Relaxed structures from a DFT study of the aqueous oxidation of the Ge-Ge bond of Ge(GeH3)(SiH3)(OH)-GeH3 (a cluster model of SiGe) by peracetic acid; 3 further explicit waters, one-step oxidation

They can include metastable forms and fragments. Learned potentials proposed many of the starting structures.

The reactants' complex (2 C, 3 Ge, 20 H, 7 O and 1 Si atoms, singlet), relaxed in B3LYP-D4 in a continuum of water:
33
pbc="F F F"
O 0.073 0.641 -0.486
Ge -1.385 -0.418 -0.968
Si -0.999 -0.718 -3.314
Ge -1.214 -2.457 0.374
Ge -3.334 0.954 -0.423
O 2.449 -0.246 -0.911
O 2.348 -1.533 -0.296
C 2.577 -1.518 1.039
C 2.565 -2.913 1.586
O 2.777 -0.503 1.673
O -0.279 3.298 -1.02
O 0.381 1.12 2.139
O 0.418 3.823 1.601
H 0.11 0.78 0.501
H 0.283 -1.435 -3.529
H -0.937 0.603 -3.992
H -2.108 -1.515 -3.898
H -0.304 -3.497 -0.307
H -0.629 -2.102 1.754
H -2.615 -3.074 0.565
H -4.636 0.208 -0.777
H -3.336 1.274 1.086
H -3.287 2.281 -1.209
H 0.178 3.732 0.645
H 3.603 -3.185 1.837
H 2.162 -3.634 0.865
H 1.971 -2.922 2.51
H -1.231 3.413 -1.162
H -0.161 2.319 -0.923
H 0.493 2.097 2.052
H 1.28 0.748 2.175
H 1.285 4.257 1.604
H 1.501 0.12 -0.793

The products' complex (2 C, 3 Ge, 20 H, 7 O and 1 Si atoms, singlet), relaxed in B3LYP-D4 in a continuum of water:
33
pbc="F F F"
O 1.116 -0.371 2.206
Ge -0.038 0.159 0.889
Si -0.72 2.377 1.503
Ge -1.621 -1.636 0.39
Ge 2.696 1.128 -0.589
O 1.084 0.249 -0.58
O -0.341 0.601 -2.738
C -1.544 1.037 -2.4
C -2.457 1.265 -3.57
O -1.867 1.227 -1.231
O 1.616 -2.408 -1.166
O -0.039 -0.154 4.688
O 1.927 -2.92 1.529
H 1.423 -1.298 2.043
H -2.193 2.403 1.666
H -0.081 2.761 2.787
H -0.307 3.329 0.444
H -1.54 -1.995 -1.103
H -1.275 -2.876 1.236
H -3.046 -1.168 0.735
H 3.768 0.083 -0.252
H 2.823 1.673 -2.017
H 2.6 2.235 0.471
H 1.237 -3.54 1.809
H -2.594 0.316 -4.112
H -3.427 1.646 -3.232
H -1.991 1.977 -4.268
H 0.797 -2.797 -1.509
H 1.406 -1.451 -1.048
H 0.399 -0.236 3.806
H 0.156 0.751 4.972
H 1.802 -2.828 0.552
H 0.228 0.463 -1.909

A reactant or product on its own (3 Ge, 10 H, 2 O and 1 Si atoms, singlet), relaxed in B3LYP-D4 in a continuum of water:
16
pbc="F F F"
O 0.741 1.529 1.365
Ge 0.174 -0.032 0.589
Si -0.43 -1.428 2.443
Ge 1.829 -0.728 -1.081
O -1.406 0.366 -0.207
Ge -1.688 1.319 -1.726
H 1.224 2.087 0.735
H -1.394 -0.701 3.308
H -1.061 -2.669 1.927
H 0.783 -1.776 3.224
H 1.218 -1.795 -2.007
H 2.265 0.492 -1.913
H 3.055 -1.318 -0.359
H -3.204 1.237 -1.954
H -1.216 2.765 -1.484
H -0.888 0.653 -2.86
